Relaxed structures: Ir3Tc on amorphous ZrO2

The learned potential PET-MAD made the oxide and the electrode by melting and quenching. DFT then relaxed the atoms toward forces of 0.1 eV/Å.

A periodic stack of oxide and electrode (Ir64O84Tc21Zr42), relaxed in r2SCAN:
211
Lattice="10.5 0 0 0 10.5 0 0 0 26.5753" pbc="T T T"
Zr 3.191 2.886 0.02
Zr 0.952 6.257 0.286
Zr 9.352 9.624 0.64
Zr 9.954 2.641 0.717
O 7.935 7.884 0.653
Zr 6.688 1.298 0.908
O 5.093 2.91 1.12
O 0.383 4.499 1.051
O 0.15 0.652 1.207
O 0.124 8.002 1.212
O 4.947 8.426 1.246
O 3.437 0.685 1.274
O 7.862 3.074 1.315
Zr 6.555 4.632 1.607
O 4.788 5.915 1.736
O 7.629 10.107 1.68
O 2.446 2.879 1.985
O 2.035 6.271 2.157
Zr 6.93 8.204 2.312
O 2.481 8.962 2.27
Zr 1.782 0.374 2.439
O 7.471 6.14 2.681
O 10.277 2.75 2.837
Zr 3.769 7.424 2.78
O 5.866 1.092 2.921
Zr 4.281 2.534 3.126
Zr 1.262 4.304 3.077
Zr 0.778 7.777 3.236
O 5.846 3.953 3.435
O 10.394 5.88 3.477
O 8.567 8.295 3.572
O 0.413 9.789 3.603
O 5.449 7.946 3.882
O 2.839 1.106 4.037
O 3.171 4.197 4.036
O 8.54 0.769 4.066
Zr 8.675 6.35 4.424
O 2.466 7.467 4.429
Zr 9.521 2.55 4.748
O 8.434 4.34 4.702
Zr 6.58 0.778 4.841
O 0.842 3.592 5.003
Zr 9.506 9.739 5.131
O 4.976 2.244 5.152
O 10.358 7.746 5.311
Zr 6.425 3.973 5.352
O 6.929 6.314 5.663
O 7.496 9.485 5.703
O 5.041 10.107 5.692
O 7.51 2.306 5.794
Zr 3.275 0.546 5.943
O 10.335 0.991 5.86
Zr 5.93 8.143 5.934
Zr 2.777 4.006 6.019
O 1.933 9.657 6.281
O 4.804 4.711 6.404
Zr 1.866 7.536 6.465
O 1.912 5.574 6.686
O 4.037 7.719 6.693
O 2.679 2.181 6.927
Ir 10.086 1.022 7.862
Tc 5.95 5.375 7.906
Ir 1.102 9.426 8.333
Tc 4.546 7.817 8.584
Ir 10.2 7.25 8.661
Ir 8.718 9.473 8.737
Ir 2.033 1.415 8.884
Ir 0.081 3.298 8.911
Ir 8.452 5.312 8.86
Ir 6.998 7.56 8.922
Ir 7.936 1.492 9.027
Tc 6.265 3.539 9.365
Ir 6.18 10.112 9.407
Ir 3.45 9.797 9.55
Ir 4.131 5.601 9.672
Ir 4.488 1.674 9.838
Ir 2.091 7.337 9.798
Ir 2.535 3.653 9.936
Ir 0.475 5.369 10.336
Tc 10.421 1.293 10.517
Tc 8.607 3.434 10.521
Ir 0.042 9.046 10.64
Tc 6.497 5.656 10.845
Ir 8.865 6.948 10.908
Tc 8.321 10.465 11.107
Ir 4.272 7.537 11.386
Ir 2.499 1.271 11.546
Ir 6.638 1.806 11.528
Ir 4.777 3.769 11.517
Ir 6.707 8.411 11.471
Tc 4.825 10.228 11.726
Tc 2.267 9.131 11.804
Tc 2.633 5.399 11.9
Tc 0.963 3.305 11.96
Tc 9.436 4.939 12.437
Ir 0.531 7.035 12.444
Ir 9.063 2.168 12.775
Ir 0.45 0.171 13.002
Tc 9.062 8.722 12.97
Tc 7.022 3.96 13.06
Tc 7.468 6.585 13.059
Ir 5.026 5.76 13.289
Ir 7.032 10.338 13.386
Tc 4.886 1.534 13.508
Ir 3.028 3.245 13.52
Ir 5.22 8.43 13.706
Ir 2.81 7.294 13.762
Tc 3.093 10.157 13.955
Ir 1.12 5.088 14.098
Ir 0.692 2.466 14.367
Tc 9.469 6.579 14.636
Ir 0.678 8.558 14.615
Tc 9.155 3.994 14.82
Ir 7.342 1.973 14.917
Ir 5.255 3.656 14.991
Ir 7.467 8.285 15.134
Ir 9.192 10.207 15.088
Ir 6.931 5.587 15.266
Ir 5.216 10.433 15.509
Ir 1.196 0.346 15.68
Tc 3.433 1.845 15.749
Ir 4.513 6.762 15.709
Ir 3.066 4.466 16.082
Ir 1.759 6.752 16.206
Ir 9.534 1.971 16.469
Ir 3.241 9.018 16.513
Ir 7.382 0.027 16.88
Ir 1.308 2.832 16.913
Tc 9.776 8.043 16.885
Ir 10.077 5.471 17.041
Ir 5.793 2.12 17.081
Ir 7.877 3.867 17.103
Ir 5.795 8.36 17.342
Ir 5.485 4.801 17.479
Ir 7.748 6.494 17.478
Ir 10.142 10.358 17.883
Ir 2.205 0.504 18.035
Ir 4.729 0.113 18.157
Ir 3.484 2.867 18.21
Ir 3.693 6.843 18.154
Ir 1.798 4.991 18.287
Ir 1.53 8.433 18.306
Ir 8.067 8.899 18.613
Ir 8.162 1.592 18.663
Ir 10.009 3.379 18.661
O 6.218 4.51 19.527
O 4.202 6.034 20.041
O 5.284 0.372 20.081
Zr 6.235 6.812 20.067
O 3.366 2.599 20.31
O 8.152 5.97 20.329
O 1.595 5.478 20.38
Zr 10.147 6.259 20.427
O 0.715 8.003 20.359
O 7.158 8.65 20.432
Zr 0.547 10.123 20.431
O 7.59 1.989 20.573
O 9.956 3.998 20.712
Zr 4.708 4.055 20.819
Zr 2.838 7.388 20.862
Zr 7.855 3.989 20.974
O 1.231 1.407 21.145
O 2.612 9.469 21.06
Zr 7.056 0.109 21.181
Zr 3.573 0.67 21.154
Zr 1.451 3.452 21.288
O 9.224 10.057 21.369
O 4.909 7.806 21.534
O 6.203 5.204 21.891
O 3.165 4.425 22.079
O 5.495 2.845 22.406
O 10.009 6.331 22.391
O 5.314 10.426 22.567
O 2.563 6.996 22.817
O 3.081 1.375 23.005
O 8.358 3.666 22.968
O 7.681 0.704 23.17
O 0.962 3.944 23.244
O 0.818 9.493 23.245
Zr 5.393 8.418 23.348
O 7.473 8.549 23.44
Zr 9.238 9.809 23.37
Zr 6.082 4.54 23.914
Zr 5.008 1.52 24.037
Zr 2.735 5.007 23.951
Zr 9.761 5.157 24.035
O 10.104 1.069 24.061
O 7.697 5.792 24.092
O 4.612 6.005 24.153
Zr 1.929 8.212 24.332
O 3.755 9.168 24.294
Zr 1.607 0.932 24.446
Zr 8.427 2.183 24.421
O 4.085 3.467 24.595
O 1.194 6.222 24.748
O 6.511 2.692 24.923
Zr 7.856 7.418 25.285
O 9.305 8.999 25.303
O 3.52 1.19 25.421
O 9.477 3.567 25.439
O 5.814 7.855 25.366
O 1.747 9.888 25.71
O 9.559 6.286 25.767
O 5.686 0.288 26.025
O 1.307 2.343 25.962
O 2.911 4.973 26.23
O 6.255 5.229 26.231
O 2.839 7.637 26.232
O 8.534 1.125 26.345
Zr 4.598 6.477 26.339
Zr 3.838 9.75 26.484

A periodic stack of oxide and electrode (Ir64O84Tc21Zr42), relaxed in r2SCAN:
211
Lattice="10.5 0 0 0 10.5 0 0 0 26.9871" pbc="T T T"
Zr 7.18 0.97 0.11
Zr 4.057 10.386 0.226
Zr 2.322 3.449 0.269
Zr 9.405 3.127 0.617
Zr 7.048 5.764 0.672
O 2.997 1.518 0.794
O 0.679 4.517 1.057
O 3.108 6.313 1.199
Zr 9.175 8.569 1.438
O 5.47 0.852 1.543
O 7.672 2.441 1.495
Zr 2.029 8.193 1.527
O 0.195 6.962 1.591
O 0.186 2.06 1.651
O 8.674 4.796 1.77
O 0.49 9.502 2.028
O 3.401 3.591 2.233
O 5.971 5.004 2.232
O 3.415 9.661 2.197
O 7.956 7.371 2.518
O 8.535 10.214 2.559
Zr 3.903 1.681 2.7
Zr 0.014 5.39 2.949
Zr 10.374 0.695 3.026
Zr 3.739 5.462 3.013
Zr 7.4 3.916 3.254
O 6.013 9.205 3.327
O 2.517 7.48 3.456
O 2.082 1.206 3.606
O 5.846 2.601 3.69
Zr 6.928 0.484 3.914
O 8.647 1.885 3.883
O 1.765 4.937 3.866
O 4.999 6.894 3.914
Zr 4.115 8.914 4.079
O 9.277 4.374 4.236
Zr 7.048 7.715 4.274
O 10.292 6.867 4.362
O 4.643 0.565 4.459
O 7.053 5.533 4.787
O 4.187 4.404 4.86
O 0.024 0.382 5.023
O 7.726 9.628 5.192
O 2.443 9.306 5.267
Zr 1.442 7.442 5.406
Zr 1.939 0.83 5.594
Zr 5.24 2.587 5.695
O 0.689 2.755 5.657
O 7.004 1.616 5.807
Zr 2.128 4.183 5.831
Zr 9.197 2.009 5.856
Zr 9.067 5.582 5.947
O 5.258 8.151 5.924
Zr 5.062 6.025 6.04
O 3.019 6.308 5.982
O 8.23 7.38 5.989
O 3.239 2.387 6.105
O 0.601 5.583 6.412
O 8.578 3.747 6.842
O 5.835 4.181 6.761
O 0.278 8.483 6.862
Zr 8.756 9.057 7.005
O 9.298 0.526 7.204
Ir 4.511 8.384 7.864
Ir 3.161 0.164 8.328
Tc 7.077 4.479 8.316
Ir 1.019 5.043 8.447
Tc 1.208 9.108 8.508
Tc 10.442 0.817 8.817
Ir 1.795 2.497 8.811
Ir 9.349 3.368 8.846
Ir 8.761 6.243 8.974
Ir 6.187 6.708 8.958
Ir 3.45 6.254 9.149
Ir 6.527 2.256 9.308
Ir 7.758 8.737 9.445
Ir 4.967 4.336 9.679
Tc 5.435 10.182 9.652
Ir 4.037 1.912 10.034
Ir 1.122 7.089 10.092
Ir 3.296 8.67 10.122
Ir 8.491 0.978 10.384
Ir 1.827 0.277 10.587
Ir 2.19 4.428 10.696
Ir 10.105 9.351 10.655
Ir 10.105 5.051 10.773
Ir 0.183 2.492 10.866
Ir 5.603 8.069 11.241
Tc 8.168 3.357 11.267
Ir 6.585 5.527 11.511
Tc 8.759 7.227 11.515
Ir 6.147 1.506 11.75
Ir 7.662 9.621 11.909
Ir 4.41 3.762 12.034
Ir 3.181 6.736 11.96
Ir 4.181 10.249 12.003
Ir 2.382 2.194 12.397
Tc 1.598 8.863 12.429
Ir 0.215 0.601 12.64
Ir 0.502 6.565 12.662
Tc 8.714 5.145 13.055
Ir 8.327 1.431 13.271
Tc 9.679 8.81 13.321
Ir 6.655 3.62 13.429
Ir 2.269 4.693 13.412
Tc 7.073 7.344 13.367
Ir 0.124 3.089 13.506
Ir 4.909 5.714 13.692
Tc 4.501 8.303 13.678
Ir 4.573 1.785 13.798
Ir 6.18 10.236 13.845
Ir 2.526 0.028 14.168
Tc 2.48 7.019 14.476
Ir 0.132 5.49 15.014
Ir 2.312 2.512 15.08
Tc 0.082 0.952 15.172
Ir 8.691 3.565 15.198
Ir 7.01 5.587 15.33
Ir 6.785 1.76 15.409
Ir 8.895 7.495 15.402
Ir 0.914 8.765 15.352
Ir 8.358 10.098 15.44
Ir 4.938 3.842 15.642
Ir 6.339 8.41 15.676
Ir 2.49 4.936 16.083
Ir 3.711 8.991 16.077
Tc 4.625 6.467 16.227
Ir 4.409 1.312 16.366
Tc 2.002 0.328 16.715
Tc 0.276 3.302 16.674
Ir 8.829 1.588 17.132
Tc 9.153 5.292 17.139
Ir 10.146 9.908 17.396
Ir 6.412 0.102 17.5
Ir 6.956 3.458 17.464
Ir 0.12 7.287 17.49
Ir 7.975 8.353 17.697
Ir 2.73 7.129 17.825
Ir 2.778 2.625 17.907
Ir 6.573 5.996 17.867
Ir 4.125 4.849 18.137
Tc 5.281 8.249 18.056
Tc 1.153 5.04 18.278
Ir 0.583 1.465 18.561
Tc 4.034 0.28 18.653
Tc 5.171 2.396 18.786
Ir 9.235 3.437 18.798
Ir 1.778 9.367 18.789
O 8.101 8.632 19.732
O 4.66 9.251 19.841
O 1.484 4.854 20.15
Zr 10.089 8.422 20.195
O 5.838 2.882 20.634
Zr 2.894 6.414 20.637
O 1.805 8.232 20.691
O 9.114 3.588 20.76
Zr 6.575 9.496 20.788
O 9.686 6.66 21.317
O 10.025 9.896 21.429
O 7.532 0.487 21.544
Zr 0.075 4.789 21.629
Zr 3.11 9.687 21.554
O 4.112 7.613 21.817
Zr 4.215 2.897 21.914
O 3.725 4.836 21.917
Zr 7.412 3.5 22.002
O 2.861 1.356 22.078
O 7.08 8.072 22.16
O 6.756 5.376 22.259
O 1.582 6.138 22.31
O 4.98 10.236 22.306
Zr 8.945 0.12 22.973
Zr 5.572 6.873 23.035
O 5.802 2.848 23.204
O 0.973 3.673 23.177
O 9.073 4.669 23.152
Zr 8.738 6.793 23.17
O 8.428 2.209 23.285
O 2.054 9.695 23.316
Zr 2.495 5.113 23.784
O 9.551 8.661 23.755
O 0.108 1.054 23.886
Zr 2.115 1.397 24.049
O 3.425 3.134 23.985
Zr 5.444 10.495 24.248
O 5.315 8.445 24.442
O 7.424 10.102 24.388
Zr 9.855 3.01 24.453
O 4.623 5.56 24.47
O 10.486 6.478 24.483
O 7.268 6.788 24.48
O 2.693 7.149 24.512
Zr 1.005 8.296 24.453
O 3.569 0.449 25.187
Zr 5.386 3.624 25.191
O 5.92 1.72 25.676
O 1.285 2.537 25.705
Zr 7.13 8.386 25.717
O 1.987 5.243 25.907
O 9.614 4.401 25.953
O 8.805 1.898 26.127
Zr 3.805 6.619 26.202
O 6.871 4.411 26.266
O 0.748 8.145 26.447
O 5.823 9.866 26.429
Zr 0.102 6.068 26.539
O 4.112 4.125 26.628
O 5.758 7.084 26.849
O 8.559 7.07 26.887
O 3.259 8.536 26.864
O 8.271 9.659 26.973

A periodic stack of oxide and electrode (Ir64O84Tc21Zr42), relaxed in r2SCAN:
211
Lattice="10.5 0 0 0 10.5 0 0 0 26.8381" pbc="T T T"
Zr 4.177 0.576 0.018
O 5.15 2.494 0.131
O 5.223 5.369 0.145
O 2.593 2.075 0.199
Zr 7.217 9.396 0.152
Zr 7.255 2.067 0.34
Zr 3.516 4.04 0.275
O 9.215 3.118 0.384
O 1.148 8.149 0.636
O 0.529 0.646 0.818
O 8.402 0.494 0.954
O 5.925 0.322 1.129
O 2.444 5.643 1.106
O 9.008 8.609 1.161
O 7.488 5.999 1.286
O 3.043 10.037 1.306
Zr 5.446 6.642 1.715
O 0.988 3.178 1.849
O 10.378 5.66 1.794
O 6.467 8.424 1.878
O 7.208 2.974 2.171
O 3.997 7.888 2.172
Zr 2.056 1.379 2.293
Zr 9.403 3.579 2.425
O 3.693 3.817 2.407
O 4.06 1.277 2.54
Zr 8.906 6.912 2.483
Zr 2.047 8.432 2.51
Zr 9.612 10.234 2.456
Zr 5.011 9.778 2.824
Zr 5.412 2.635 3.116
Zr 1.9 4.83 3.073
O 1.108 10.268 3.106
O 9.678 1.76 3.316
O 10.379 8.209 3.298
O 8.437 5.004 3.455
O 5.591 5.845 3.509
O 2.065 6.725 3.736
O 6.147 0.746 3.817
O 3.327 9.567 3.986
O 8.593 9.905 4.142
O 0.15 4.102 4.225
O 1.999 1.909 4.413
O 8.3 7.167 4.548
O 5.852 8.749 4.586
O 5.188 3.119 4.962
O 2.57 4.71 5.136
Zr 6.09 6.785 5.108
Zr 10.403 2.168 5.295
Zr 9.926 8.577 5.344
Zr 9.055 5.23 5.354
Zr 7.001 10.194 5.374
Zr 2.26 10.406 5.423
O 0.163 0.176 5.665
O 1.528 8.501 5.7
O 8.693 3.225 5.87
O 0.012 6.511 5.959
Zr 2.172 6.598 5.972
Zr 3.171 3.007 6.139
O 7.082 5.299 6.071
O 4.275 6.937 6.079
O 3.697 1.032 6.339
O 6.633 1.308 6.474
O 8.286 8.959 6.496
Zr 6.572 3.335 6.61
O 1.223 2.666 6.784
O 4.636 4.038 7.101
Ir 4.014 10.088 7.815
Tc 4.516 7.756 7.902
Ir 6.372 0.521 8.383
Ir 8.716 9.384 8.422
Ir 9.633 6.49 8.609
Ir 0.586 2.241 8.738
Ir 8.634 1.534 9.008
Tc 9.128 3.994 9.046
Tc 4.344 4.438 8.972
Ir 2.531 6.778 8.97
Ir 0.748 8.456 9.082
Ir 7.14 5.787 9.211
Ir 6.704 3.166 9.264
Ir 1.049 4.743 9.38
Ir 6.478 8.362 9.406
Ir 2.265 0.258 9.564
Ir 2.84 2.801 9.722
Ir 10.277 0.01 10.171
Ir 4.014 8.958 10.158
Ir 4.881 6.507 10.283
Ir 4.922 0.939 10.495
Tc 9.128 8.234 10.591
Ir 7.462 10.422 10.653
Ir 9.011 5.64 10.961
Tc 5.333 3.807 11.22
Ir 8.793 2.943 11.345
Ir 2.948 5.005 11.257
Ir 0.892 6.863 11.333
Ir 0.948 1.816 11.521
Tc 6.951 6.95 11.715
Ir 0.541 4.374 12.053
Ir 2.722 10.314 12.081
Ir 3.375 2.377 12.19
Ir 5.453 9.522 12.295
Ir 3.241 7.666 12.352
Ir 9.176 0.774 12.593
Tc 6.608 1.492 12.605
Ir 0.271 9.104 12.593
Ir 7.336 4.56 12.765
Tc 8.02 8.898 12.816
Ir 4.968 5.792 12.943
Tc 9.492 6.789 13.249
Ir 2.717 4.765 13.838
Ir 5.164 3.334 13.864
Ir 4.288 0.864 14.074
Ir 1.339 2.535 14.052
Ir 9.568 3.937 14.124
Tc 1.316 6.94 14.105
Ir 7.095 6.564 14.44
Ir 2.461 9.205 14.411
Ir 4.891 7.982 14.471
Ir 6.553 10.074 14.675
Ir 10.345 0.158 14.814
Ir 8.164 1.697 14.769
Ir 8.739 8.513 15.147
Tc 7.195 4.061 15.439
Ir 4.788 5.382 15.523
Ir 9.562 6.068 15.724
Tc 3.399 3.035 15.819
Tc 1.169 4.56 15.84
Tc 5.851 1.712 15.918
Ir 2.118 0.827 15.998
Tc 10.294 2.47 16.128
Ir 0.596 8.554 16.197
Tc 4.273 9.713 16.314
Ir 2.893 7.437 16.405
Ir 6.622 8.242 16.488
Tc 8.218 10.35 16.923
Ir 8.015 2.505 17.368
Ir 3.116 5.075 17.47
Ir 5.418 3.551 17.601
Ir 0.193 0.503 17.738
Ir 5.891 6.037 17.741
Ir 3.797 1.378 17.837
Ir 1.568 2.842 17.778
Ir 9.771 4.367 17.827
Ir 0.754 6.494 17.787
Ir 8.322 6.607 17.944
Tc 2.363 9.49 17.945
Ir 4.689 8.154 18.248
Tc 6.228 0.95 18.302
Ir 9.7 8.736 18.523
Tc 7.423 4.444 18.887
Tc 7.121 9.041 18.887
Ir 8.742 0.58 19.343
O 1.612 6.247 19.723
O 4.858 1.109 20.039
O 2.349 9.631 20.006
O 4.104 4.279 20.427
Zr 4.417 9.595 20.468
O 7.035 3.896 20.647
O 10.071 8.21 20.686
O 6.456 9.377 20.817
Zr 0.549 10.104 20.779
Zr 3.239 5.982 20.913
Zr 5.179 2.857 21.15
Zr 0.202 6.316 21.171
O 9.589 4.581 21.309
O 4.432 7.559 21.292
O 1.242 1.458 21.52
Zr 8.085 8.447 21.504
O 6.943 6.516 21.577
Zr 0.256 3.042 22.132
O 1.532 4.652 22.072
O 1.761 7.128 22.213
Zr 7.821 4.835 22.344
O 9.05 10.102 22.386
O 4.013 10.224 22.5
O 3.872 2.502 22.695
O 9.223 6.828 22.729
O 1.384 9.735 22.677
O 6.161 3.751 22.894
O 3.977 5.537 22.882
Zr 5.482 6.865 23.016
O 6.474 1.091 23.123
O 9.01 2.678 23.103
Zr 2.517 0.922 23.289
O 6.918 8.561 23.398
Zr 8.462 0.831 23.857
O 1.384 2.7 23.886
Zr 2.147 8.187 23.873
Zr 2.518 4.538 23.975
O 4.226 8.126 24.002
Zr 5.418 9.922 24.039
O 7.122 5.876 24.125
Zr 5.544 2.612 24.443
Zr 8.713 7.527 24.609
O 4.166 1.025 24.779
O 2.192 6.327 24.941
O 0.305 7.94 24.999
O 4.034 3.89 25.077
O 2.015 10.047 25.094
O 10.142 1.119 25.213
O 8.793 9.485 25.303
O 6.968 0.812 25.467
O 7.094 3.49 25.578
O 9.354 5.948 25.854
O 1.473 4.237 26.015
O 7.167 7.529 26.012
O 5.235 9.458 26.006
Zr 0.261 9.743 26.108
Zr 7.266 5.428 26.216
Zr 0.512 2.466 26.484
Zr 0.854 6.282 26.599

A periodic stack of oxide and electrode (Ir64O84Tc21Zr42), relaxed in r2SCAN:
211
Lattice="10.5 0 0 0 10.5 0 0 0 26.2329" pbc="T T T"
Zr 7.409 8.613 0.011
Zr 6.817 1.631 0.131
Zr 7.801 5.266 0.089
Zr 0.496 7.097 0.059
O 8.784 2.675 0.159
Zr 4.043 6.312 0.249
O 8.273 10.446 0.175
Zr 4.109 9.811 0.409
O 2.242 5.789 0.841
O 8.318 7.13 1.194
O 5.098 1.016 1.423
O 10.463 1 1.397
O 0.311 3.672 1.357
O 3.558 8.071 1.446
O 0.093 8.856 1.508
O 5.95 8.987 1.614
O 2.692 0.204 1.667
O 2.915 3.45 1.967
O 7.887 4.39 1.989
O 5.116 5.93 1.998
O 0.178 6.346 1.995
O 7.451 1.551 2.213
Zr 9.245 2.567 2.244
Zr 1.507 4.793 2.586
Zr 3.648 1.84 2.717
Zr 0.924 10.392 2.75
Zr 9.368 7.572 2.972
Zr 6.556 10.358 3.022
Zr 4.349 7.543 3.225
Zr 6.386 4.814 3.253
O 8.307 9.363 3.294
O 2.698 6.306 3.743
O 9.987 1.163 3.826
O 5.003 3.331 3.77
O 10.156 3.734 3.798
O 7.794 6.364 3.941
O 2.078 1.233 3.996
O 4.925 0.748 4.136
O 0.244 9.032 4.247
O 5.688 8.733 4.294
O 3.036 8.816 4.414
O 2.108 3.883 4.539
O 10.384 6.427 4.589
O 7.446 3.649 4.672
O 5.265 6.058 4.657
O 7.362 0.714 4.991
Zr 0.695 2.395 5.089
Zr 9.016 4.97 5.224
Zr 1.511 7.542 5.15
Zr 9.092 10.218 5.228
Zr 5.985 2.245 5.315
Zr 3.592 4.908 5.397
Zr 4.347 9.738 5.744
Zr 6.8 7.235 5.753
O 8.446 8.391 5.873
O 10.351 0.921 6.326
O 2.884 6.513 6.338
O 4.894 3.685 6.406
O 10.087 3.73 6.431
O 7.682 5.671 6.515
O 4.967 0.95 6.641
O 5.253 8.211 6.667
Ir 3.48 3.115 7.73
Ir 1.116 4.3 7.794
Ir 1.448 6.924 7.777
Ir 9.386 8.52 7.844
Ir 1.758 1.31 8.182
Ir 9.582 0.673 8.294
Ir 2.548 9.459 8.251
Ir 9.457 3.196 8.512
Ir 5.036 8.623 8.639
Tc 4.785 0.944 8.661
Ir 7.169 10.048 8.666
Ir 7.127 2.205 8.881
Ir 9.835 6.142 8.997
Ir 7.527 7.404 9.243
Ir 7.554 4.766 9.259
Ir 2.909 4.894 9.457
Ir 5.266 6.073 9.466
Tc 0.626 8.324 9.68
Tc 5.085 3.475 9.83
Ir 3.074 7.586 10.071
Tc 3.038 2.019 10.227
Ir 0.748 3.408 10.242
Tc 8.963 9.474 10.272
Ir 0.799 0.491 10.504
Tc 3.784 10.03 10.631
Ir 8.964 1.617 10.651
Ir 6.297 0.63 10.873
Ir 1.139 5.875 11.076
Ir 6.111 8.52 11.144
Ir 7.109 3.32 11.391
Ir 9.198 5.133 11.39
Ir 6.815 5.981 11.499
Ir 4.128 5.646 11.723
Ir 9.952 7.778 11.955
Ir 2.565 3.726 12.083
Tc 1.622 9.178 12.059
Ir 4.846 2.172 12.347
Ir 3.899 8.061 12.438
Tc 2.524 1.006 12.575
Ir 0.212 2.291 12.604
Ir 9.7 10.37 12.656
Ir 7.45 1.374 13.168
Tc 5.275 10.185 13.166
Ir 5.547 4.399 13.494
Ir 0.192 4.772 13.493
Ir 1.637 6.962 13.505
Ir 8.499 6.617 13.623
Tc 7.606 9.2 13.59
Ir 5.984 7.113 13.68
Ir 8.1 4.025 13.819
Ir 2.954 9.525 14.268
Ir 2.014 2.984 14.423
Tc 10.4 8.542 14.502
Tc 0.969 0.626 14.627
Ir 3.779 6.076 14.558
Ir 4.09 1.333 14.802
Ir 8.931 0.378 15.143
Tc 10.035 2.839 15.205
Ir 6.49 2.533 15.278
Tc 9.327 5.371 15.745
Ir 6.292 10.412 15.652
Ir 4.237 3.758 15.765
Ir 1.428 5.068 15.83
Ir 7.472 7.679 15.788
Ir 4.717 8.333 15.848
Tc 6.427 5.243 15.857
Tc 1.82 7.72 16.038
Tc 2.977 10.117 16.743
Ir 0.457 9.933 16.802
Ir 1.46 1.875 16.877
Ir 9.886 7.666 16.948
Tc 3.663 6.001 17.091
Ir 7.918 3.662 17.248
Ir 4.15 1.785 17.398
Ir 8.256 9.619 17.409
Ir 9.3 1.539 17.471
Ir 10.444 3.926 17.706
Tc 6.635 1.531 17.785
Tc 5.811 7.014 17.755
Ir 8.116 6.094 17.908
Ir 2.606 3.886 18.008
Ir 5.544 9.607 18.028
Ir 5.323 4.18 18.095
Ir 1.284 6.286 18.094
Tc 3.272 8.184 18.147
Zr 0.824 1.189 19.536
O 0.835 9.73 19.613
O 5.688 6.959 19.698
O 6.977 1.739 19.852
O 1.788 3.021 19.893
O 8.082 5.704 19.944
O 3.066 0.877 20.045
Zr 8.042 10.483 19.996
O 0.674 6.575 20.123
O 6.173 9.465 20.111
Zr 7.327 3.719 20.193
O 3.208 7.96 20.183
O 5.276 4.155 20.295
Zr 0.68 4.639 20.586
Zr 4.263 6.138 20.835
Zr 7.405 7.336 20.763
O 9.648 1.128 20.865
Zr 1.105 8.372 20.936
Zr 4.191 9.881 20.86
O 8.921 8.778 20.955
Zr 3.543 2.659 21.088
O 9.36 3.883 21.196
O 2.731 4.808 21.269
O 4.742 1.068 22.048
O 5.957 6.308 22.032
O 2.493 9.502 22.041
O 7.543 0.041 22.286
O 7.251 3.409 22.312
O 2.078 2.098 22.376
O 8.496 6.839 22.515
O 0.578 5.191 22.643
Zr 8.773 1.684 22.75
O 3.503 6.873 22.699
O 5.032 8.962 22.68
O 0.473 8.321 22.875
O 4.1 3.588 22.956
Zr 9.017 4.922 23.015
Zr 9.005 8.833 23.175
Zr 2.526 5.143 23.442
Zr 5.819 0.138 23.588
Zr 5.564 7.162 23.84
O 9.65 0.188 23.878
O 9.653 3.129 23.851
Zr 2.491 8.568 23.886
Zr 5.874 3.592 24.037
O 7.098 8.613 24.117
O 7.195 1.732 24.235
Zr 2.823 1.877 24.186
O 7.373 5.085 24.278
O 4.512 5.393 24.657
O 1.856 6.653 24.714
O 3.379 10.38 24.653
O 4.834 1.959 24.817
O 2.061 3.73 24.847
O 4.157 8.017 25.196
O 1.06 1.424 25.265
O 9.404 8.317 25.261
O 9.776 5.395 25.514
Zr 0.175 3.27 25.64
O 1.378 8.982 25.579
O 5.898 10.216 25.616
O 6.332 6.783 25.863
Zr 10.309 10.317 25.908
O 6.338 3.663 26.124
